Relaxed point defects in GeAsSe (Pnna)

Each is one defect in a periodic cell, named by the atoms that it adds and removes. Nearby atoms may have rearranged, and its site needn't be the most stable one. Unless it was free, the lattice is the bulk crystal's, which may come from another functional.

Se in place of one As atom (As15Ge16Se17, charge +1), loosely relaxed in r2SCAN+rVV10:
48
Lattice="10.1708 0 0 0 10.188 0 0 0 11.9067" pbc="T T T"
Se 2.148 1.595 1.337
Se 7.275 1.589 1.311
Se 0.362 8.572 1.306
Se 5.454 8.578 1.278
As 2.953 5.913 1.54
As 4.714 4.2 1.587
As 9.812 4.198 1.584
As 8.061 5.916 1.569
Ge 1.26 10.163 2.805
Ge 6.357 10.17 2.775
Ge 4.043 7.613 2.939
Ge 3.596 2.525 2.987
Ge 8.684 2.532 2.987
Ge 9.127 7.618 2.975
Ge 1.295 5.081 3.187
Ge 6.378 5.082 3.182
As 4.685 0.839 4.393
As 9.746 0.836 4.41
As 2.936 9.266 4.379
As 7.992 9.268 4.396
Se 5.452 6.695 4.636
Se 2.231 3.507 4.675
Se 7.284 3.489 4.663
Se 0.376 6.689 4.652
Se 9.846 3.549 7.21
Se 4.795 3.554 7.224
Se 2.871 6.663 7.214
Se 7.98 6.75 7.261
As 2.138 0.893 7.463
As 0.353 9.353 7.475
As 7.217 0.934 7.56
As 5.479 9.367 7.552
Ge 3.854 5.12 8.702
Ge 8.789 5.058 8.653
Ge 1.032 2.542 8.9
Ge 1.533 7.709 8.853
Ge 6.095 2.596 8.978
Ge 6.586 7.693 8.973
Ge 3.761 0.035 9.128
Ge 8.881 0.025 9.145
Se 0.416 5.946 10.21
As 2.179 4.208 10.317
As 7.216 4.283 10.402
As 5.459 6.01 10.351
Se 9.784 1.661 10.59
Se 4.514 1.763 10.588
Se 2.867 8.592 10.605
Se 8.016 8.609 10.638

Se in place of one As atom (As15Ge16Se17, charge -1), loosely relaxed in r2SCAN+rVV10:
48
Lattice="10.1708 0 0 0 10.188 0 0 0 11.9067" pbc="T T T"
Se 7.202 1.598 1.305
Se 0.369 8.615 1.339
Se 5.449 8.608 1.289
Se 2.105 1.556 1.397
As 9.762 4.194 1.486
As 2.98 5.932 1.519
As 8.035 5.949 1.489
As 4.696 4.169 1.561
Ge 6.348 -0.001 2.804
Ge 4.056 7.622 2.946
Ge 9.1 7.617 2.949
Ge 1.231 10.155 2.927
Ge 3.565 2.53 3.002
Ge 8.734 2.487 2.961
Ge 1.252 5.086 3.083
Ge 6.394 5.066 3.121
As 4.683 0.872 4.427
As 7.984 9.249 4.414
As 2.968 9.256 4.429
As 9.722 0.813 4.567
Se 7.306 3.51 4.622
Se 2.18 3.56 4.639
Se 5.458 6.647 4.611
Se 0.349 6.657 4.602
Se 4.782 3.674 7.232
As 0.445 9.497 7.178
Se 9.905 3.576 7.301
As 7.186 0.946 7.437
As 2.236 0.95 7.411
Se 2.686 6.688 7.391
Se 8.127 6.665 7.364
As 5.501 9.305 7.458
Ge 3.771 5.155 8.775
Ge 8.951 0.035 8.894
Ge 1.12 2.49 8.908
Ge 6.115 2.617 8.888
Ge 8.929 5.023 8.875
Ge 6.627 7.683 8.925
Ge 1.186 7.789 9.067
Ge 3.799 10.16 9.061
As 5.468 6.051 10.345
As 2.33 3.959 10.432
As 7.161 4.252 10.409
Se 9.799 1.572 10.5
Se 4.647 1.688 10.52
Se 0.473 5.579 10.538
Se 8.048 8.706 10.514
Se 2.999 8.623 10.613

Se in place of one As atom (As15Ge16Se17, charge -3), relaxed in r2SCAN+rVV10:
48
Lattice="10.1708 0 0 0 10.188 0 0 0 11.9067" pbc="T T T"
Se 7.269 1.599 1.33
Se 5.456 8.646 1.321
Se 2.064 1.554 1.373
As 9.751 4.221 1.414
As 2.955 6.029 1.431
Se 0.332 8.62 1.364
As 4.655 4.234 1.521
As 8.002 5.958 1.472
Ge 6.358 0.037 2.826
Ge 3.531 2.573 2.947
Ge 1.205 10.168 2.948
Ge 8.778 2.516 3.009
Ge 1.241 5.136 2.997
Ge 4.05 7.627 2.972
Ge 9.043 7.624 2.966
Ge 6.36 5.075 3.123
As 4.654 0.938 4.398
As 2.973 9.303 4.429
As 7.955 9.261 4.455
As 9.715 0.792 4.623
Se 7.235 3.482 4.615
Se 2.139 3.6 4.58
Se 0.315 6.628 4.586
Se 5.466 6.678 4.636
Se 7.648 6.458 6.947
Se 4.736 3.515 7.334
As 0.542 9.391 7.254
As 7.274 1.006 7.416
Se 9.772 3.56 7.43
As 5.485 9.452 7.36
As 2.176 1.016 7.488
Se 2.602 6.484 7.472
Ge 6.477 7.61 8.618
Ge 9.115 5.572 8.793
Ge 8.981 10.139 8.841
Ge 3.756 5.014 8.877
Ge 3.844 0.046 9.036
Ge 1.02 2.538 9.007
Ge 6.284 2.67 8.957
Ge 1.196 7.624 9.197
As 7.261 4.454 10.348
As 5.449 6.09 10.289
Se 8.005 8.496 10.26
Se 3.075 8.632 10.55
Se 9.8 1.39 10.561
Se 4.89 1.559 10.56
As 2.427 3.797 10.574
Se 0.905 5.616 11.023

Se in place of one As atom (As15Ge16Se17, charge -2, atomic moments summing to 0.6 μB), loosely relaxed in r2SCAN+rVV10:
48
Lattice="10.1708 0 0 0 10.188 0 0 0 11.9067" pbc="T T T"
Se 7.222 1.613 1.309
Se 0.362 8.619 1.347
Se 5.424 8.633 1.285
Se 2.097 1.552 1.392
As 9.778 4.202 1.435
As 8.036 5.946 1.472
As 2.979 5.966 1.492
As 4.681 4.189 1.562
Ge 6.342 0.021 2.793
Ge 9.076 7.621 2.943
Ge 1.218 10.159 2.94
Ge 3.544 2.548 2.998
Ge 8.759 2.5 2.975
Ge 1.248 5.108 3.047
Ge 4.057 7.622 2.953
Ge 6.397 5.065 3.119
As 4.672 0.895 4.416
As 7.951 9.247 4.413
As 2.972 9.269 4.427
As 9.702 0.792 4.583
Se 7.297 3.507 4.625
Se 2.142 3.572 4.622
Se 0.32 6.642 4.594
Se 5.486 6.674 4.605
Se 7.826 6.583 7.104
As 0.498 9.465 7.204
Se 4.77 3.568 7.296
As 7.209 0.945 7.423
As 2.179 1.036 7.439
Se 9.892 3.716 7.44
Se 2.738 6.568 7.405
As 5.459 9.354 7.411
Ge 3.791 5.058 8.847
Ge 6.542 7.642 8.772
Ge 6.207 2.611 8.934
Ge 9 5.388 8.943
Ge 8.966 10.179 8.86
Ge 3.782 0.023 9.024
Ge 1.07 2.553 8.989
Ge 1.17 7.632 9.012
As 5.463 6.067 10.336
As 7.2 4.325 10.414
Se 8.033 8.594 10.378
Se 9.765 1.506 10.523
Se 2.875 8.659 10.517
Se 4.794 1.555 10.551
As 2.443 3.851 10.55
Se 0.785 5.588 10.805
